Relaxed structures from a DFT study of iPr-dad adsorbed on Co/Si-terminated CoSi2(110)

They can include metastable forms and reference structures, such as a clean host or a free molecule. Learned potentials proposed many of the starting structures, and made any amorphous part.

A slab (C8Co40H16N2Si80), relaxed in rev-vdW-DF2 with the first 72 atoms held:
146
Lattice="13.1029 0 0 -4.3676 12.3535 0 0 0 25" pbc="T T F"
Co 0 0 6
Co 6.551 0 6
Si 2.184 0.772 6
Si 8.735 0.772 6
Si 0 2.316 6
Si 6.551 2.316 6
Co 2.184 3.088 6
Co 8.735 3.088 6
Si 4.368 3.861 6
Si 10.919 3.861 6
Si 2.184 5.405 6
Si 8.735 5.405 6
Co -2.184 6.177 6
Co 4.368 6.177 6
Si 0 6.949 6
Si 6.551 6.949 6
Si -2.184 8.493 6
Si 4.368 8.493 6
Co 0 9.265 6
Co 6.552 9.265 6
Si 2.184 10.037 6
Si 8.735 10.037 6
Si 0 11.581 6
Si 6.551 11.581 6
Co 3.276 0 7.891
Co 9.827 0 7.891
Si 5.46 0.772 7.891
Si 12.011 0.772 7.891
Si 3.276 2.316 7.891
Si 9.827 2.316 7.891
Co -1.092 3.088 7.891
Co 5.459 3.088 7.891
Si 1.092 3.861 7.891
Si 7.643 3.861 7.891
Si -1.092 5.405 7.891
Si 5.46 5.405 7.891
Co 1.092 6.177 7.891
Co 7.643 6.177 7.891
Si 3.276 6.949 7.891
Si 9.827 6.949 7.891
Si 1.092 8.493 7.891
Si 7.643 8.493 7.891
Co -3.276 9.265 7.891
Co 3.276 9.265 7.891
Si -1.092 10.037 7.891
Si 5.46 10.037 7.891
Si -3.276 11.581 7.891
Si 3.276 11.581 7.891
Co 0 0 9.783
Co 6.551 0 9.783
Si 2.184 0.772 9.783
Si 8.735 0.772 9.783
Si 0 2.316 9.783
Si 6.551 2.316 9.783
Co 2.184 3.088 9.783
Co 8.735 3.088 9.783
Si 4.368 3.861 9.783
Si 10.919 3.861 9.783
Si 2.184 5.405 9.783
Si 8.735 5.405 9.783
Co -2.184 6.177 9.783
Co 4.368 6.177 9.783
Si 0 6.949 9.783
Si 6.551 6.949 9.783
Si -2.184 8.493 9.783
Si 4.368 8.493 9.783
Co 0 9.265 9.783
Co 6.552 9.265 9.783
Si 2.184 10.037 9.783
Si 8.735 10.037 9.783
Si 0 11.581 9.783
Si 6.551 11.581 9.783
Co 3.264 0.019 11.626
Co 9.807 0.003 11.623
Co 7.665 6.188 11.645
Co 9.839 9.216 11.611
Si 11.984 0.701 11.668
Si 5.463 0.776 11.703
Si 3.256 2.322 11.703
Si 9.818 2.315 11.703
Co -1.074 3.055 11.669
Co 5.452 3.103 11.657
Si 1.103 3.875 11.691
Si 7.663 3.864 11.708
Si -1.104 5.38 11.705
Si 5.463 5.414 11.686
Co 1.056 6.215 11.74
Si 9.875 6.901 11.744
Si 3.283 6.964 11.684
Si 7.639 8.509 11.703
Si 1.117 8.556 11.666
Co 3.3 9.282 11.654
Si 5.488 10.038 11.71
Si -1.103 10.058 11.656
Si -3.274 11.538 11.67
Si 3.26 11.608 11.71
Si 0.001 2.106 13.432
Si 6.546 2.358 13.532
Si 8.741 5.421 13.544
Co 4.381 6.175 13.533
Si 6.577 6.964 13.541
Si -0.071 7.147 13.487
Si 4.394 8.486 13.54
Co -0.015 9.384 13.502
Si 2.177 10.081 13.512
Co 8.714 12.183 13.525
Co 6.567 0.05 13.59
Si 2.17 0.667 13.583
Si 8.785 0.767 13.571
Co 2.069 3.007 13.601
Co 8.762 3.096 13.585
Si 4.272 3.836 13.553
Si 10.999 3.803 13.577
Si 2.18 5.383 13.55
Co -2.143 6.079 13.648
Si -2.19 8.519 13.551
Co 6.589 9.295 13.595
Si 8.842 9.88 13.601
Si 6.462 11.617 13.564
Si -0.018 11.685 13.567
N -0.78 3.074 14.84
C 0.609 3.652 14.979
C 0.871 5.171 15.021
N -0.248 6.149 14.988
H 10.843 1.87 15.632
H 1.074 3.16 15.845
H 1.446 5.358 15.945
H -0.079 0.66 15.971
C 11.712 2.409 16.052
H 0.318 8.714 16.102
H 10.448 6.462 16.248
H -2.123 8.161 16.224
C -0.485 6.713 16.375
H 1.558 7.508 16.521
H 10.539 4.17 16.566
C -0.478 1.379 16.708
C -1.913 7.169 16.651
C 0.519 7.816 16.712
C 11.208 3.443 17.049
H -0.292 5.855 17.039
H 0.369 1.839 17.241
H 12.04 0.808 17.444
H -1.058 3.983 17.517
H -2.058 7.237 17.741
H 10.645 2.939 17.848
H 0.431 8.098 17.772

A slab (C8Co40H16N2Si80), relaxed in rev-vdW-DF2 with the first 72 atoms held:
146
Lattice="13.1029 0 0 -4.3676 12.3535 0 0 0 25" pbc="T T F"
Co 0 0 6
Co 6.551 0 6
Si 2.184 0.772 6
Si 8.735 0.772 6
Si 0 2.316 6
Si 6.551 2.316 6
Co 2.184 3.088 6
Co 8.735 3.088 6
Si 4.368 3.861 6
Si 10.919 3.861 6
Si 2.184 5.405 6
Si 8.735 5.405 6
Co -2.184 6.177 6
Co 4.368 6.177 6
Si 0 6.949 6
Si 6.551 6.949 6
Si -2.184 8.493 6
Si 4.368 8.493 6
Co 0 9.265 6
Co 6.552 9.265 6
Si 2.184 10.037 6
Si 8.735 10.037 6
Si 0 11.581 6
Si 6.551 11.581 6
Co 3.276 0 7.891
Co 9.827 0 7.891
Si 5.46 0.772 7.891
Si 12.011 0.772 7.891
Si 3.276 2.316 7.891
Si 9.827 2.316 7.891
Co -1.092 3.088 7.891
Co 5.459 3.088 7.891
Si 1.092 3.861 7.891
Si 7.643 3.861 7.891
Si -1.092 5.405 7.891
Si 5.46 5.405 7.891
Co 1.092 6.177 7.891
Co 7.643 6.177 7.891
Si 3.276 6.949 7.891
Si 9.827 6.949 7.891
Si 1.092 8.493 7.891
Si 7.643 8.493 7.891
Co -3.276 9.265 7.891
Co 3.276 9.265 7.891
Si -1.092 10.037 7.891
Si 5.46 10.037 7.891
Si -3.276 11.581 7.891
Si 3.276 11.581 7.891
Co 0 0 9.783
Co 6.551 0 9.783
Si 2.184 0.772 9.783
Si 8.735 0.772 9.783
Si 0 2.316 9.783
Si 6.551 2.316 9.783
Co 2.184 3.088 9.783
Co 8.735 3.088 9.783
Si 4.368 3.861 9.783
Si 10.919 3.861 9.783
Si 2.184 5.405 9.783
Si 8.735 5.405 9.783
Co -2.184 6.177 9.783
Co 4.368 6.177 9.783
Si 0 6.949 9.783
Si 6.551 6.949 9.783
Si -2.184 8.493 9.783
Si 4.368 8.493 9.783
Co 0 9.265 9.783
Co 6.552 9.265 9.783
Si 2.184 10.037 9.783
Si 8.735 10.037 9.783
Si 0 11.581 9.783
Si 6.551 11.581 9.783
Co 9.854 0.014 11.607
Co 5.464 3.094 11.637
Co 12.009 3.082 11.632
Co 1.087 6.165 11.615
Co 7.639 6.157 11.648
Co 3.262 9.265 11.624
Co 3.278 0.002 11.691
Si 5.487 0.783 11.697
Si 12.059 0.766 11.73
Si 3.278 2.329 11.699
Si 9.816 2.326 11.705
Si 1.097 3.848 11.694
Si 7.662 3.841 11.707
Si -1.101 5.403 11.697
Si 5.438 5.413 11.705
Si 3.281 6.935 11.704
Si 9.827 6.928 11.693
Si 1.105 8.474 11.653
Si 7.608 8.459 11.664
Si -1.076 10.037 11.701
Si 5.441 10.043 11.658
Si -3.282 11.61 11.741
Si 3.297 11.584 11.672
Co 9.8 9.296 11.793
Si -2.052 8.38 13.434
Co 6.652 0.011 13.531
Si 6.561 2.334 13.521
Si 4.385 3.849 13.531
Si 8.724 5.4 13.528
Si 6.522 6.957 13.529
Co 0.092 9.204 13.504
Co 6.478 9.253 13.497
Si 0.116 11.559 13.471
Si 6.511 11.599 13.508
Si 8.839 0.747 13.575
Si 2.207 0.803 13.564
Si -0.015 2.338 13.558
Co 2.184 3.12 13.554
Co 8.751 3.08 13.597
Si 10.962 3.796 13.553
Si 2.13 5.436 13.553
Co 10.919 6.122 13.582
Co 4.339 6.159 13.589
Si 0.047 6.88 13.59
Si 4.302 8.489 13.55
Si 2.258 10.034 13.604
Si 8.572 10.055 13.556
Co 0.046 0.049 13.669
N -1.049 12.295 14.93
N 9.12 10.916 15.129
H 4.433 1.676 15.229
C -1.512 11.128 15.609
C -2.722 10.546 15.662
H 7.127 11.053 15.755
C 3.995 0.913 15.892
H 1.463 12.085 16.039
H -0.717 10.59 16.136
H 2.168 2.066 16.194
H 7.979 8.743 16.347
H -2.742 9.627 16.257
C 8.096 10.922 16.261
H 12.709 0.703 16.577
C 5.126 0.277 16.691
C 2.961 1.58 16.787
C 8.022 9.605 17.032
H 5.693 1.079 17.186
C 8.325 12.125 17.164
H 3.452 2.357 17.391
H 2.494 0.854 17.469
H 0.393 11.946 17.471
H 7.095 9.603 17.625
H 8.858 9.469 17.733
H -3.829 12.036 17.714
H 7.51 12.193 17.899

A slab (C8Co40H16N2Si80), relaxed in rev-vdW-DF2 with the first 72 atoms held:
146
Lattice="13.1029 0 0 -4.3676 12.3535 0 0 0 25" pbc="T T F"
Co 0 0 6
Co 6.551 0 6
Si 2.184 0.772 6
Si 8.735 0.772 6
Si 0 2.316 6
Si 6.551 2.316 6
Co 2.184 3.088 6
Co 8.735 3.088 6
Si 4.368 3.861 6
Si 10.919 3.861 6
Si 2.184 5.405 6
Si 8.735 5.405 6
Co -2.184 6.177 6
Co 4.368 6.177 6
Si 0 6.949 6
Si 6.551 6.949 6
Si -2.184 8.493 6
Si 4.368 8.493 6
Co 0 9.265 6
Co 6.552 9.265 6
Si 2.184 10.037 6
Si 8.735 10.037 6
Si 0 11.581 6
Si 6.551 11.581 6
Co 3.276 0 7.891
Co 9.827 0 7.891
Si 5.46 0.772 7.891
Si 12.011 0.772 7.891
Si 3.276 2.316 7.891
Si 9.827 2.316 7.891
Co -1.092 3.088 7.891
Co 5.459 3.088 7.891
Si 1.092 3.861 7.891
Si 7.643 3.861 7.891
Si -1.092 5.405 7.891
Si 5.46 5.405 7.891
Co 1.092 6.177 7.891
Co 7.643 6.177 7.891
Si 3.276 6.949 7.891
Si 9.827 6.949 7.891
Si 1.092 8.493 7.891
Si 7.643 8.493 7.891
Co -3.276 9.265 7.891
Co 3.276 9.265 7.891
Si -1.092 10.037 7.891
Si 5.46 10.037 7.891
Si -3.276 11.581 7.891
Si 3.276 11.581 7.891
Co 0 0 9.783
Co 6.551 0 9.783
Si 2.184 0.772 9.783
Si 8.735 0.772 9.783
Si 0 2.316 9.783
Si 6.551 2.316 9.783
Co 2.184 3.088 9.783
Co 8.735 3.088 9.783
Si 4.368 3.861 9.783
Si 10.919 3.861 9.783
Si 2.184 5.405 9.783
Si 8.735 5.405 9.783
Co -2.184 6.177 9.783
Co 4.368 6.177 9.783
Si 0 6.949 9.783
Si 6.551 6.949 9.783
Si -2.184 8.493 9.783
Si 4.368 8.493 9.783
Co 0 9.265 9.783
Co 6.552 9.265 9.783
Si 2.184 10.037 9.783
Si 8.735 10.037 9.783
Si 0 11.581 9.783
Si 6.551 11.581 9.783
Co -1.085 3.084 11.613
Co 1.087 6.171 11.622
Co 7.648 6.169 11.646
Si 7.661 8.481 11.647
Co 3.265 9.247 11.63
Co -3.276 9.293 11.64
Co -1.104 12.346 11.633
Si 5.446 0.77 11.659
Si 3.266 2.324 11.692
Si 9.831 2.341 11.71
Co 5.466 3.082 11.651
Si 1.111 3.855 11.69
Si 7.645 3.857 11.675
Si -1.109 5.413 11.706
Si 5.444 5.404 11.696
Si 3.281 6.926 11.705
Si 9.846 6.963 11.694
Si 1.072 8.49 11.707
Si -1.08 10.023 11.705
Si 5.454 10.015 11.699
Si -3.311 11.617 11.746
Si 3.259 11.57 11.7
Co 9.83 0.009 11.764
Si 12.05 0.772 11.758
Si 2.251 0.776 13.521
Si -0.029 2.423 13.535
Co 8.72 3.179 13.534
Si 4.375 3.829 13.54
Si 8.753 5.457 13.539
Si 6.525 6.895 13.539
Si 4.376 8.478 13.525
Co 6.606 9.171 13.496
Si 2.184 10.022 13.523
Si 6.641 11.487 13.494
Co 2.08 12.348 13.511
Si 8.664 0.811 13.552
Si 6.569 2.306 13.561
Co 2.187 3.088 13.579
Si 10.963 3.87 13.555
Si 2.132 5.418 13.551
Co 4.345 6.136 13.58
Co -2.172 6.218 13.578
Si 0.052 6.911 13.553
Si -2.225 8.528 13.563
Co -0.021 9.238 13.59
Si 8.754 10.03 13.567
Si -0.06 11.554 13.558
Co 0.056 0.068 13.728
N 9.237 0.453 15.176
C 6.014 11.908 15.284
N 12.698 0.256 15.644
H 5.689 10.935 15.724
H 7.453 1.1 15.994
H 1.385 1.232 16.005
C 11.521 0.034 16.122
H -2.623 11.134 16.236
C 8.442 0.795 16.381
H 9.129 2.855 16.439
C 0.675 0.642 16.606
H 3.426 11.097 16.717
C 9.014 2.003 17.128
C -2.984 11.73 17.086
H 11.353 0.148 17.201
C 3.843 11.942 17.287
H -0.397 2.373 17.386
H 9.998 1.794 17.574
H -3.669 11.108 17.684
H -2.121 12 17.712
C 0.203 1.528 17.756
H 4.768 11.606 17.783
H 8.332 2.302 17.939
H 3.126 12.209 18.077
H 1.088 1.938 18.263
H 12.724 0.98 18.514

A slab (C8Co40H16N2Si80), relaxed in rev-vdW-DF2 with the first 72 atoms held:
146
Lattice="13.1029 0 0 -4.3676 12.3535 0 0 0 25" pbc="T T F"
Co 0 0 6
Co 6.551 0 6
Si 2.184 0.772 6
Si 8.735 0.772 6
Si 0 2.316 6
Si 6.551 2.316 6
Co 2.184 3.088 6
Co 8.735 3.088 6
Si 4.368 3.861 6
Si 10.919 3.861 6
Si 2.184 5.405 6
Si 8.735 5.405 6
Co -2.184 6.177 6
Co 4.368 6.177 6
Si 0 6.949 6
Si 6.551 6.949 6
Si -2.184 8.493 6
Si 4.368 8.493 6
Co 0 9.265 6
Co 6.552 9.265 6
Si 2.184 10.037 6
Si 8.735 10.037 6
Si 0 11.581 6
Si 6.551 11.581 6
Co 3.276 0 7.891
Co 9.827 0 7.891
Si 5.46 0.772 7.891
Si 12.011 0.772 7.891
Si 3.276 2.316 7.891
Si 9.827 2.316 7.891
Co -1.092 3.088 7.891
Co 5.459 3.088 7.891
Si 1.092 3.861 7.891
Si 7.643 3.861 7.891
Si -1.092 5.405 7.891
Si 5.46 5.405 7.891
Co 1.092 6.177 7.891
Co 7.643 6.177 7.891
Si 3.276 6.949 7.891
Si 9.827 6.949 7.891
Si 1.092 8.493 7.891
Si 7.643 8.493 7.891
Co -3.276 9.265 7.891
Co 3.276 9.265 7.891
Si -1.092 10.037 7.891
Si 5.46 10.037 7.891
Si -3.276 11.581 7.891
Si 3.276 11.581 7.891
Co 0 0 9.783
Co 6.551 0 9.783
Si 2.184 0.772 9.783
Si 8.735 0.772 9.783
Si 0 2.316 9.783
Si 6.551 2.316 9.783
Co 2.184 3.088 9.783
Co 8.735 3.088 9.783
Si 4.368 3.861 9.783
Si 10.919 3.861 9.783
Si 2.184 5.405 9.783
Si 8.735 5.405 9.783
Co -2.184 6.177 9.783
Co 4.368 6.177 9.783
Si 0 6.949 9.783
Si 6.551 6.949 9.783
Si -2.184 8.493 9.783
Si 4.368 8.493 9.783
Co 0 9.265 9.783
Co 6.552 9.265 9.783
Si 2.184 10.037 9.783
Si 8.735 10.037 9.783
Si 0 11.581 9.783
Si 6.551 11.581 9.783
Si 9.874 2.292 11.64
Co -1.061 3.09 11.615
Co 1.073 6.178 11.605
Co 3.269 9.291 11.62
Co -1.097 12.35 11.648
Co 5.462 12.335 11.61
Si 5.457 0.77 11.676
Si 12.023 0.76 11.704
Si 3.278 2.314 11.673
Si 7.717 3.823 11.731
Si 1.105 3.858 11.684
Si -1.102 5.401 11.683
Si 5.396 5.459 11.734
Co 7.631 6.154 11.738
Si 9.831 6.941 11.673
Si 3.242 6.98 11.65
Si 1.077 8.504 11.705
Si 7.637 8.493 11.672
Co 9.823 9.26 11.671
Si -1.084 10.03 11.706
Si 5.458 10.024 11.684
Si -3.289 11.587 11.707
Si 3.265 11.594 11.69
Co 5.497 3.134 11.838
Si 8.776 0.657 13.535
Si 2.173 0.794 13.531
Si -0.008 2.325 13.534
Co 2.204 3.105 13.542
Si 10.976 3.824 13.54
Si 2.059 5.418 13.52
Co 10.914 6.156 13.534
Si 0.009 6.935 13.538
Si 6.469 6.945 13.544
Si -2.161 8.451 13.524
Si 4.309 8.525 13.549
Co 6.528 9.243 13.532
Si 2.192 10.039 13.531
Si 8.682 10.043 13.523
Si 0.019 11.586 13.536
Si 6.531 11.579 13.54
Co 6.551 0.02 13.555
Si 6.608 2.287 13.631
Co 8.893 2.949 13.557
Si 4.327 3.919 13.622
Si 8.771 5.332 13.561
Co 4.175 6.268 13.585
Co -0.002 9.266 13.579
Co 8.731 12.351 13.579
N 7.475 3.235 14.98
N 4.942 5.012 15.003
C 6.303 5.62 15.039
C 7.576 4.717 15.066
H 7.681 1.412 15.942
H 8.123 4.944 15.994
H 6.337 6.236 15.953
H 9.919 2.478 16.063
H 2.334 4.124 16.081
H 2.873 6.612 16.208
C 7.745 2.469 16.256
H 3.624 2.914 16.292
C 4.322 4.994 16.391
C 3.275 3.908 16.61
H 4.505 7.169 16.642
C 9.147 2.704 16.812
C 3.772 6.363 16.792
H 5.676 2.515 16.925
H 5.169 4.767 17.054
H 9.294 3.739 17.161
C 6.683 2.698 17.321
H 9.301 2.041 17.677
H 6.737 3.718 17.731
H 3.044 3.861 17.687
H 3.5 6.345 17.859
H 6.852 2.001 18.155
